Relaxed structures: Fm-3m Li2O(111) on R-3m Sb2Te3(0001)

7 cells of Li2O(111) on 4 of Sb2Te3(0001), with [12-3] along [1-210]; the film is strained by +0.3% and +0.3% in the plane and +0.0% along its normal. The learned potential PET-MAD placed the film on the substrate, for up to three pairs of terminations. DFT then relaxed up to 6 Å on each side of the interface, with the rest of the substrate held and the rest of the film rigid, and the same atoms of each slab alone.

The strained slab of Fm-3m Li2O(111) alone (98 Li and 49 O atoms), relaxed in r2SCAN+rVV10:
147
Lattice="8.5641 0 0 -4.2821 7.4168 0 0 0 30.24" pbc="T T F"
Li 6.757 0.278 6.606
Li 1.251 1.338 6.606
Li 4.31 2.397 6.606
Li -1.195 3.457 6.606
Li 1.863 4.516 6.606
Li 4.922 5.576 6.606
Li -0.584 6.635 6.606
O 3.087 0.985 7.228
O 6.146 2.044 7.228
O 0.64 3.104 7.228
O 3.699 4.163 7.228
O -1.807 5.223 7.228
O 1.252 6.282 7.228
O 4.31 7.342 7.228
Li 4.922 0.632 7.892
Li -0.584 1.691 7.892
Li 2.475 2.751 7.892
Li 5.533 3.81 7.892
Li 0.028 4.87 7.892
Li 3.087 5.929 7.892
Li -2.419 6.989 7.892
Li 3.087 0.985 9.205
Li 6.145 2.045 9.205
Li 0.64 3.104 9.205
Li 3.698 4.164 9.205
Li -1.807 5.223 9.205
Li 1.251 6.283 9.205
Li 4.31 7.342 9.205
O 4.922 0.632 9.86
O -0.584 1.692 9.86
O 2.475 2.751 9.86
O 5.534 3.811 9.86
O 0.028 4.87 9.86
O 3.087 5.93 9.86
O -2.419 6.989 9.86
Li 6.757 0.279 10.516
Li 1.251 1.339 10.516
Li 4.31 2.398 10.516
Li -1.196 3.458 10.516
Li 1.863 4.517 10.516
Li 4.921 5.577 10.516
Li -0.584 6.636 10.516
Li 4.922 0.633 11.824
Li -0.584 1.692 11.824
Li 2.475 2.752 11.824
Li 5.534 3.812 11.824
Li 0.028 4.871 11.824
Li 3.087 5.931 11.824
Li -2.419 6.99 11.824
O 6.757 0.28 12.483
O 1.251 1.339 12.483
O 4.31 2.399 12.483
O -1.196 3.458 12.483
O 1.863 4.518 12.483
O 4.922 5.577 12.483
O -0.584 6.637 12.483
Li 3.087 0.986 13.142
Li 6.145 2.046 13.142
Li 0.64 3.105 13.142
Li 3.698 4.165 13.142
Li -1.807 5.224 13.142
Li 1.251 6.284 13.142
Li 4.31 7.343 13.142
Li 6.757 0.28 14.46
Li 1.251 1.339 14.46
Li 4.31 2.399 14.46
Li -1.196 3.458 14.46
Li 1.863 4.518 14.46
Li 4.922 5.577 14.46
Li -0.584 6.637 14.46
O 3.087 0.986 15.119
O 6.145 2.046 15.119
O 0.64 3.105 15.119
O 3.698 4.165 15.119
O -1.807 5.224 15.119
O 1.251 6.284 15.119
O 4.31 7.343 15.119
Li 4.922 0.633 15.778
Li -0.584 1.692 15.778
Li 2.475 2.752 15.778
Li 5.534 3.812 15.778
Li 0.028 4.871 15.778
Li 3.087 5.931 15.778
Li -2.419 6.99 15.778
Li 3.087 0.986 17.096
Li 6.145 2.046 17.096
Li 0.64 3.105 17.096
Li 3.698 4.165 17.096
Li -1.807 5.224 17.096
Li 1.251 6.284 17.096
Li 4.31 7.343 17.096
O 4.922 0.633 17.755
O -0.584 1.692 17.755
O 2.475 2.752 17.755
O 5.534 3.812 17.755
O 0.028 4.871 17.755
O 3.087 5.931 17.755
O -2.419 6.99 17.755
Li 6.757 0.28 18.414
Li 1.251 1.339 18.414
Li 4.31 2.399 18.414
Li -1.196 3.458 18.414
Li 1.863 4.518 18.414
Li 4.922 5.577 18.414
Li -0.584 6.637 18.414
Li 4.923 0.632 19.718
Li -0.583 1.691 19.718
Li 2.476 2.751 19.718
Li 5.534 3.81 19.718
Li 0.029 4.87 19.718
Li 3.088 5.93 19.718
Li -2.418 6.989 19.718
O 6.762 0.279 20.364
O 1.256 1.338 20.364
O 4.315 2.398 20.364
O -1.191 3.457 20.364
O 1.868 4.517 20.364
O 4.927 5.577 20.364
O -0.579 6.636 20.364
Li 3.086 0.984 21.019
Li 6.145 2.044 21.019
Li 0.639 3.103 21.019
Li 3.698 4.163 21.019
Li -1.808 5.222 21.019
Li 1.251 6.282 21.019
Li 4.309 7.341 21.019
Li 6.761 0.281 22.33
Li 1.255 1.341 22.33
Li 4.314 2.4 22.33
Li -1.192 3.46 22.33
Li 1.867 4.519 22.33
Li 4.925 5.579 22.33
Li -0.58 6.638 22.33
O 3.089 0.985 22.987
O 6.148 2.045 22.987
O 0.642 3.104 22.987
O 3.701 4.164 22.987
O -1.805 5.223 22.987
O 1.254 6.283 22.987
O 4.312 7.342 22.987
Li 4.922 0.632 23.613
Li -0.584 1.691 23.613
Li 2.475 2.751 23.613
Li 5.533 3.81 23.613
Li 0.028 4.87 23.613
Li 3.087 5.929 23.613
Li -2.419 6.989 23.613
